Relaxed surfaces of Se2HgPb (P3m1)

Miller indices refer to the conventional cell with roughly a = 4.4 Å, c = 7.0 Å. A slab's termination, or an adsorbate's site, needn't be the most stable one. Unless it was free, the lattice is the bulk crystal's, which may come from another functional.

A (01-12) slab (6 Hg, 6 Pb and 12 Se atoms), relaxed in r2SCAN+rVV10 with the first 8 atoms held:
24
Lattice="4.3124 0 0 0 10.4548 0 0 0 28.3368" pbc="T T F"
Se 0 5.331 12.436
Hg 2.156 6.961 12.551
Pb 2.156 2.927 13.112
Se 0 1.013 13.287
Se 2.156 8 15.049
Hg 0 9.629 15.164
Pb 0 5.595 15.725
Se 2.156 3.681 15.901
Se 0 0.047 7.13
Hg 2.156 1.279 7.811
Se 0 5.974 7.777
Pb 2.156 7.83 7.801
Hg 0 4.494 9.843
Se 2.156 2.773 9.98
Pb 0 0.18 10.407
Se 2.156 8.687 10.549
Se 0 0.285 17.791
Hg 2.156 1.97 17.867
Pb 2.156 8.354 18.343
Se 0 6.44 18.492
Hg 0 4.247 19.79
Se 2.156 2.921 20.422
Pb 0 0.254 20.78
Se 2.156 8.904 21.095

A (01-13) slab (7 Hg, 7 Pb and 14 Se atoms), relaxed in r2SCAN+rVV10 with the first 10 atoms held:
28
Lattice="4.3124 0 0 -2.1562 13.3806 0 0 0 27.5797" pbc="T T F"
Se 2.156 9.308 11.839
Hg 0 4.744 11.997
Se 2.156 3.123 12.203
Pb 0 0.897 13.335
Se 0 12.435 13.881
Hg 2.156 7.871 14.039
Se 0 6.25 14.245
Pb 2.156 4.024 15.377
Se 0 2.181 15.923
Hg 0 10.998 16.081
Pb 0 4.773 7.279
Se 2.156 2.991 7.557
Se 0 10.155 7.895
Hg 2.156 11.549 8.406
Pb 2.156 8.073 9.295
Se 0 6.132 9.756
Hg 2.156 1.858 9.89
Se 0 0.123 10.112
Pb 0 11.229 11.304
Se 2.156 9.368 16.298
Pb 0 7.131 17.458
Se 2.156 5.268 17.941
Hg 0 0.609 18.148
Se 0 12.425 18.286
Pb 2.156 10.029 19.288
Hg 2.156 3.239 19.582
Se 0 8.304 19.978
Se 0 2.088 20.377

A (10-11) slab (5 Hg, 5 Pb and 10 Se atoms), relaxed in r2SCAN+rVV10 with the first 10 atoms held:
20
Lattice="4.3124 0 0 2.1562 8.2134 0 0 0 30.6942" pbc="T T F"
Se 4.312 1.012 11.731
Se 2.156 4.811 12.273
Pb 2.156 1.75 13.506
Hg 4.312 5.187 13.862
Se 4.312 7.527 15.057
Se 4.312 3.113 15.599
Pb 4.312 0.052 16.832
Hg 2.156 3.489 17.189
Se 2.156 5.829 18.383
Se 2.156 1.414 18.925
Se 2.156 3.137 8.261
Hg 2.156 0.734 8.596
Se 4.312 6.515 8.899
Pb 4.312 3.523 10.229
Hg 2.156 6.822 10.556
Pb 4.312 6.673 20.226
Hg 4.312 1.526 20.556
Se 4.312 4.05 21.617
Se 2.156 7.716 22.307
Pb 2.156 5.073 23.154

A (11-21) slab (7 Hg, 7 Pb and 14 Se atoms), relaxed in r2SCAN+rVV10 with the first 10 atoms held:
28
Lattice="7.4693 0 0 3.7346 7.6263 0 0 0 28.2854" pbc="T T F"
Hg 6.224 7.415 11.646
Se 2.49 2.309 12.388
Pb 4.98 3.714 12.802
Se 7.469 5.791 13.415
Hg 9.959 6.806 13.714
Se 6.224 1.699 14.457
Pb 8.714 3.104 14.871
Se 3.735 5.181 15.483
Hg 6.224 6.196 15.782
Se 2.49 1.09 16.525
Se 3.778 7.503 7.357
Se 2.239 3.818 8.085
Hg 1.987 1.301 8.251
Pb 4.706 5.084 8.734
Se 7.4 7.017 9.318
Hg 6.073 0.466 9.436
Se 6.189 2.901 10.419
Pb 8.627 4.391 10.634
Se 3.743 6.363 11.352
Pb 4.989 2.533 16.884
Se 7.464 4.578 17.631
Hg 9.971 5.567 17.78
Se 6.249 0.485 18.608
Pb 1.308 1.924 18.957
Hg 5.928 5.54 19.523
Se 3.797 3.974 19.771
Pb 4.863 1.488 20.838
Se 2.458 0.066 20.865
